Relaxed structures: Cu5Si2S7

In Cu5Si2S7, one Cu atom in 10 (site 3 of 3) was replaced by Ni, Ag or Cd. All runs used one cell of 28 atoms, in which the atoms and the lattice relaxed.

Cu5Si2S7 (P1), relaxed in r2SCAN:
28
Lattice="5.7533 -2.6398 -0.0175 4.5579 2.6398 8.0216 -1.1945 -5.2778 8.038" pbc="T T T"
S 0.489 -1.406 1.748
Cu 1.112 -0.1 3.483
S 5.156 -1.251 4.002
Cu 3.446 -2.74 4.537
S 1.682 -1.455 5.204
Si 5.743 -5.255 5.747
Si 5.743 0.024 5.748
S 4.069 -4.045 6.273
S 4.069 1.233 6.274
Cu 2.304 -5.328 6.894
Cu 2.304 -0.049 6.895
S 0.528 -3.948 7.342
S 6.281 -1.309 7.325
Cu 4.558 -2.649 8.021
Cu 4.558 2.629 8.021
S 2.836 -6.587 8.717
S 2.835 -1.309 8.718
Cu 6.813 -0.049 9.148
Cu 1.06 -2.688 9.165
S 5.048 -4.045 9.769
Si 3.374 -5.254 10.295
Si 9.126 -2.615 10.278
S 7.435 -1.454 10.838
S 1.682 -4.093 10.855
Cu 5.67 -2.739 11.505
S 3.961 -1.25 12.041
Cu 2.251 -2.739 12.576
S 6.24 -4.093 13.225

Cu5Si2S7 (P1), relaxed in PBEsol:
28
Lattice="5.7184 -2.6128 -0.0114 4.5385 2.6123 7.9749 -1.1787 -5.2233 7.9853" pbc="T T T"
S 0.509 -1.378 1.728
Cu 1.103 -0.094 3.463
S 5.128 -1.263 3.982
Cu 3.436 -2.707 4.511
S 1.693 -1.427 5.165
Si 5.713 -5.201 5.722
Si 5.713 0.023 5.723
S 4.031 -3.99 6.247
S 4.03 1.235 6.248
Cu 2.293 -5.275 6.85
Cu 2.293 -0.051 6.851
S 0.54 -3.924 7.319
S 6.258 -1.312 7.308
Cu 4.54 -2.621 7.975
Cu 4.539 2.603 7.975
S 2.822 -6.536 8.64
S 2.821 -1.312 8.64
Cu 1.067 -2.662 9.109
Cu 6.784 -0.051 9.098
S 5.048 -3.989 9.702
Si 3.365 -5.201 10.226
Si 9.083 -2.59 10.215
S 1.667 -4.038 10.795
S 7.385 -1.427 10.784
Cu 5.642 -2.705 11.437
S 3.949 -1.262 11.967
Cu 2.257 -2.706 12.497
S 6.232 -4.039 13.139

Cu5Si2S7 (P1), relaxed in HSE06:
28
Lattice="5.7871 -2.6786 -0.0292 4.5686 2.679 8.016 -1.2184 -5.3563 8.0444" pbc="T T T"
S 0.467 -1.442 1.757
Cu 1.122 -0.108 3.481
S 5.178 -1.238 3.993
Cu 3.447 -2.786 4.534
S 1.666 -1.492 5.208
Si 5.768 0.027 5.73
Si -0.02 -2.652 5.758
S 4.101 -4.121 6.258
S 4.101 1.236 6.259
Cu 2.309 -5.401 6.895
Cu 2.309 -0.044 6.895
S 0.507 -3.991 7.32
S 6.294 -1.312 7.292
Cu 4.568 -2.694 8.015
Cu 4.568 2.663 8.015
S 2.843 -6.669 8.74
S 2.843 -1.312 8.74
Cu 6.828 -5.401 9.136
Cu 6.828 -0.044 9.137
S 5.036 -4.12 9.772
Si 3.37 -5.33 10.302
Si 9.157 -2.651 10.273
S 7.471 -1.492 10.823
S 1.684 -4.17 10.852
Cu 5.691 -2.785 11.497
S 3.96 -1.237 12.038
Cu 2.228 -2.785 12.579
S 6.235 -4.17 13.224

Cu5Si2S7 (P1), relaxed in HISS:
28
Lattice="5.7691 -2.6736 -0.0325 4.5497 2.6743 7.9789 -1.2196 -5.3469 8.0107" pbc="T T T"
S 0.458 -1.445 1.752
Cu 1.122 -0.105 3.462
S 5.16 -1.227 3.973
Cu 3.428 -2.778 4.516
S 1.65 -1.494 5.185
Si -0.023 -2.648 5.732
Si 5.746 0.025 5.699
S 4.091 -4.119 6.226
S 4.091 1.229 6.226
Cu 2.298 -5.39 6.862
Cu 2.298 -0.042 6.863
S 0.497 -3.979 7.282
S 6.267 -1.305 7.25
Cu 4.549 -2.692 7.978
Cu 4.549 2.655 7.978
S 2.832 -6.652 8.707
S 2.832 -1.305 8.708
Cu 6.801 -5.39 9.095
Cu 6.801 -0.042 9.095
S 5.008 -4.118 9.731
Si 9.123 -2.648 10.226
Si 3.353 -5.322 10.258
S 1.68 -4.167 10.805
S 7.449 -1.493 10.773
Cu 5.671 -2.778 11.441
S 3.94 -1.226 11.984
Cu 2.209 -2.778 12.527
S 6.199 -4.167 13.164

Ni substituting for Cu (site 3 of 3) in Cu5Si2S7 (P1), 1 in 10, spin-polarized, relaxed in r2SCAN:
28
Lattice="5.7396 -2.6166 -0.0089 4.5777 2.6574 8.0806 -1.1814 -5.2353 8.0614" pbc="T T T"
S 0.49 -1.391 1.761
Cu 1.131 -0.053 3.483
S 5.148 -1.209 4.033
Cu 3.444 -2.698 4.554
S 1.683 -1.408 5.222
Si 5.725 -5.176 5.758
Si 5.745 0.047 5.808
S 4.06 -3.987 6.307
S 4.06 1.234 6.326
Cu 2.302 -5.293 6.926
Cu 2.313 -0.073 6.964
S 0.508 -3.932 7.332
S 6.284 -1.278 7.385
Cu 4.573 -2.626 8.088
Cu 10.29 0.007 8.069
S 2.841 -6.522 8.763
S 2.865 -1.282 8.812
Ni 1.121 -2.675 9.098
Cu 6.829 -0.019 9.209
S 5.127 -4.017 9.828
Si 3.407 -5.204 10.33
Si 9.141 -2.538 10.386
S 1.722 -3.984 10.866
S 7.441 -1.395 10.918
Cu 5.679 -2.687 11.576
S 3.98 -1.204 12.123
Cu 2.268 -2.701 12.647
S 6.249 -4.026 13.31

Ni substituting for Cu (site 3 of 3) in Cu5Si2S7 (P1), 1 in 10, spin-polarized, relaxed in PBEsol:
28
Lattice="5.717 -2.6007 -0.0101 4.5394 2.6005 7.9893 -1.1707 -5.1862 7.9906" pbc="T T T"
S 0.503 -1.378 1.724
Cu 1.115 -0.07 3.451
S 5.125 -1.247 3.981
Cu 3.442 -2.689 4.509
S 1.702 -1.4 5.162
Si 5.715 -5.147 5.728
Si 5.709 0.017 5.738
S 4.029 -3.958 6.256
S 4.024 1.225 6.264
Cu 2.277 -5.239 6.856
Cu 2.303 -0.076 6.892
S 6.257 -1.31 7.323
S 0.565 -3.864 7.355
Cu -1.149 -5.185 7.978
Cu 4.535 -2.6 8.002
S 2.834 -6.495 8.643
S 2.799 -1.344 8.678
Ni 1.068 -2.643 9.113
Cu 6.791 -0.048 9.112
S 5.098 -3.977 9.703
Si 3.384 -5.169 10.218
Si 9.084 -2.576 10.25
S 1.677 -3.969 10.761
S 7.387 -1.418 10.798
Cu 5.635 -2.684 11.448
S 3.953 -1.256 12.002
Cu 2.247 -2.7 12.51
S 6.23 -4.007 13.158

Ni substituting for Cu (site 3 of 3) in Cu5Si2S7 (P1), 1 in 10, spin-polarized, relaxed in HSE06 (doubtful):
28
Lattice="5.7669 -2.6447 -0.0299 4.5875 2.7245 8.1136 -1.2242 -5.3083 8.0976" pbc="T T T"
S 0.43 -1.413 1.767
Cu 1.113 -0.076 3.5
S 5.17 -1.173 4.054
Cu 3.452 -2.735 4.559
S 1.657 -1.45 5.248
Si 5.713 -5.219 5.745
Si 5.806 0.068 5.814
S 4.069 -4.047 6.319
S 4.111 1.242 6.331
Cu 2.289 -5.355 6.97
Cu 2.312 -0.055 6.967
S 0.437 -3.982 7.329
S 6.312 -1.255 7.377
Cu 4.596 -2.63 8.094
Cu 10.266 0.009 8.067
S 2.83 -6.592 8.846
S 2.882 -1.245 8.879
Ni 1.12 -2.675 9.118
Cu 6.803 0.033 9.231
S 5.104 -4.07 9.869
Si 3.413 -5.26 10.387
Si 9.118 -2.529 10.429
S 1.713 -4.059 10.896
S 7.44 -1.38 10.942
Cu 5.679 -2.698 11.634
S 3.968 -1.148 12.166
Cu 2.249 -2.726 12.694
S 6.245 -4.065 13.373

Ni substituting for Cu (site 3 of 3) in Cu5Si2S7 (P1), 1 in 10, spin-polarized, relaxed in HISS (doubtful):
28
Lattice="5.7491 -2.6405 -0.0371 4.5626 2.719 8.0891 -1.2298 -5.2982 8.0803" pbc="T T T"
S 0.399 -1.413 1.746
Cu 1.103 -0.08 3.482
S 5.152 -1.163 4.046
Cu 3.434 -2.724 4.547
S 1.632 -1.453 5.235
Si 5.681 -5.205 5.714
Si 5.802 0.058 5.794
S 4.053 -4.045 6.3
S 4.117 1.229 6.315
Cu 2.273 -5.35 6.948
Cu 2.3 -0.052 6.937
S 0.413 -3.977 7.292
S 6.294 -1.25 7.348
Cu 10.201 0.012 8.028
Cu 4.576 -2.617 8.065
S 2.823 -6.574 8.843
S 2.857 -1.244 8.859
Ni 1.098 -2.681 9.107
Cu 6.771 0.04 9.202
S 5.071 -4.067 9.848
Si 3.401 -5.249 10.377
Si 9.059 -2.529 10.388
S 1.706 -4.063 10.873
S 7.405 -1.378 10.905
Cu 5.645 -2.683 11.604
S 3.94 -1.129 12.125
Cu 2.236 -2.72 12.669
S 6.212 -4.065 13.332

Ag substituting for Cu (site 3 of 3) in Cu5Si2S7 (P1), 1 in 10, relaxed in r2SCAN:
28
Lattice="5.8073 -2.6537 -0.0018 4.6249 2.6582 8.073 -1.1894 -5.3185 8.078" pbc="T T T"
S 0.52 -1.384 1.775
Cu 1.101 -0.145 3.564
S 5.225 -1.276 4.058
Cu 3.487 -2.778 4.582
S 1.703 -1.509 5.261
Si -0.012 -2.667 5.768
Si 5.826 0.028 5.783
S 4.136 -4.088 6.319
S 4.143 1.24 6.307
Cu 2.374 -5.392 6.921
Cu 2.337 -0.016 6.884
S 0.491 -4.099 7.237
S 6.381 -1.293 7.374
Cu 4.645 -2.653 8.031
Cu 10.393 -0.03 8.085
S 2.996 -1.205 8.711
S 2.881 -6.618 8.79
Ag 6.888 -5.368 9.204
Cu 6.908 -0.03 9.213
S 4.961 -3.97 9.883
Si 9.264 -2.589 10.336
Si 3.401 -5.303 10.405
S 7.545 -1.453 10.904
S 1.719 -4.225 11.072
Cu 5.778 -2.741 11.596
S 4.022 -1.235 12.071
Cu 2.335 -2.739 12.664
S 6.339 -4.134 13.293

Ag substituting for Cu (site 3 of 3) in Cu5Si2S7 (P1), 1 in 10, relaxed in PBEsol:
28
Lattice="5.7656 -2.6261 0.0007 4.5942 2.6285 8.0242 -1.1756 -5.259 8.0257" pbc="T T T"
S 0.537 -1.36 1.755
Cu 1.091 -0.139 3.542
S 5.187 -1.287 4.034
Cu 3.474 -2.743 4.549
S 1.714 -1.48 5.222
Si -0.009 -2.634 5.741
Si 5.784 0.028 5.755
S 4.089 -4.027 6.29
S 4.093 1.242 6.279
Cu 2.319 -0.017 6.841
Cu 2.358 -5.335 6.873
S 0.504 -4.069 7.222
S 6.344 -1.295 7.354
Cu 4.615 -2.62 7.981
Cu 10.324 -0.032 8.041
S 2.965 -1.214 8.636
S 2.86 -6.564 8.706
Ag 6.842 -5.315 9.151
Cu 6.866 -0.034 9.161
S 4.96 -3.914 9.809
Si 3.388 -5.248 10.328
Si 9.199 -2.565 10.272
S 7.476 -1.427 10.846
S 1.7 -4.162 11
Cu 5.728 -2.701 11.53
S 3.999 -1.248 12.002
Cu 2.327 -2.705 12.583
S 6.317 -4.075 13.203

Ag substituting for Cu (site 3 of 3) in Cu5Si2S7 (P1), 1 in 10, relaxed in HSE06:
28
Lattice="5.8404 -2.6918 -0.0135 4.634 2.6943 8.0657 -1.2133 -5.3963 8.0848" pbc="T T T"
S 0.494 -1.42 1.78
Cu 1.112 -0.154 3.558
S 5.247 -1.259 4.048
Cu 3.482 -2.83 4.576
S 1.689 -1.546 5.261
Si -0.023 -2.699 5.763
Si 5.853 0.028 5.764
S 4.17 -4.159 6.304
S 4.175 1.239 6.286
Cu 2.382 -5.458 6.93
Cu 2.344 -0.016 6.886
S 0.471 -4.132 7.225
S 6.39 -1.298 7.34
Cu 4.652 -2.695 8.03
Cu 10.436 -0.04 8.057
S 2.995 -1.219 8.735
S 2.888 -6.7 8.818
Ag 6.903 -5.436 9.193
Cu 6.917 -0.027 9.201
S 4.955 -4.049 9.885
Si 9.29 -2.627 10.333
Si 3.398 -5.379 10.41
S 7.577 -1.496 10.884
S 1.714 -4.295 11.058
Cu 5.8 -2.798 11.591
S 4.021 -1.224 12.068
Cu 2.309 -2.791 12.661
S 6.334 -4.212 13.299

Cd substituting for Cu (site 3 of 3) in Cu5Si2S7 (P1), 1 in 10, relaxed in r2SCAN:
28
Lattice="5.8102 -2.6524 -0.0114 4.6155 2.6606 8.1117 -1.203 -5.3147 8.1231" pbc="T T T"
S 0.51 -1.394 1.783
Cu 6.865 -2.8 3.574
S 5.211 -1.27 4.078
Cu 3.481 -2.782 4.593
S 1.701 -1.502 5.282
Si -0.021 -2.638 5.779
Si 5.826 0.042 5.82
S 4.13 -4.088 6.34
S 4.145 1.24 6.337
Cu 2.322 -0.002 6.891
Cu 2.38 -5.408 6.955
S 0.484 -4.096 7.265
S 6.382 -1.287 7.398
Cu 4.656 -2.645 8.032
Cu 10.377 -0.037 8.122
S 2.865 -6.623 8.836
S 3.003 -1.186 8.753
Cd 6.887 -5.349 9.242
Cu 6.889 -0.038 9.254
S 4.926 -3.957 9.937
Si 9.251 -2.568 10.406
Si 3.385 -5.342 10.455
S 7.524 -1.453 10.951
S 1.708 -4.229 11.138
Cu 5.759 -2.725 11.674
S 4.008 -1.233 12.141
Cu 2.331 -2.722 12.746
S 6.325 -4.13 13.36

Cd substituting for Cu (site 3 of 3) in Cu5Si2S7 (P1), 1 in 10, relaxed in PBEsol:
28
Lattice="5.7713 -2.625 -0.006 4.5916 2.6319 8.0658 -1.1871 -5.2588 8.072" pbc="T T T"
S 0.528 -1.366 1.763
Cu 6.822 -2.773 3.559
S 5.178 -1.282 4.059
Cu 3.47 -2.75 4.563
S 1.714 -1.476 5.246
Si 5.755 -5.233 5.744
Si 5.789 0.041 5.794
S 4.087 -4.029 6.312
S 4.101 1.243 6.311
Cu 2.365 -5.349 6.912
Cu 2.309 -0.004 6.851
S 0.492 -4.074 7.238
S 6.35 -1.288 7.382
Cu 4.63 -2.62 7.991
Cu 10.318 -0.034 8.082
S 2.992 -1.183 8.675
S 2.846 -6.572 8.755
Cd 1.081 -2.672 9.2
Cu 6.856 -0.04 9.206
S 4.918 -3.896 9.872
Si 9.199 -2.541 10.347
Si 3.375 -5.292 10.384
S 7.462 -1.426 10.897
S 1.695 -4.179 11.082
Cu 5.722 -2.694 11.61
S 3.993 -1.244 12.071
Cu 2.331 -2.693 12.665
S 6.313 -4.075 13.277

Cd substituting for Cu (site 3 of 3) in Cu5Si2S7 (P1), 1 in 10, relaxed in HSE06:
28
Lattice="5.8442 -2.6879 -0.0244 4.6235 2.6941 8.1201 -1.2276 -5.3848 8.1453" pbc="T T T"
S 0.483 -1.433 1.796
Cu 6.899 -2.836 3.563
S 5.233 -1.246 4.076
Cu 3.476 -2.833 4.594
S 1.688 -1.536 5.286
Si -0.028 -2.667 5.783
Si 5.851 0.045 5.815
S 4.165 -4.158 6.333
S 4.178 1.239 6.335
Cu 2.327 -0.002 6.901
Cu 2.391 -5.476 6.976
S 0.471 -4.118 7.267
S 6.396 -1.292 7.375
Cu 4.665 -2.679 8.039
Cu 10.418 -0.046 8.116
S 2.992 -1.205 8.796
S 2.871 -6.697 8.885
Cd 6.901 -5.414 9.244
Cu 6.896 -0.04 9.261
S 4.928 -4.034 9.954
Si 9.275 -2.608 10.418
Si 3.381 -5.402 10.479
S 7.555 -1.494 10.952
S 1.703 -4.283 11.137
Cu 5.777 -2.776 11.69
S 4.005 -1.222 12.16
Cu 2.304 -2.767 12.776
S 6.318 -4.197 13.391
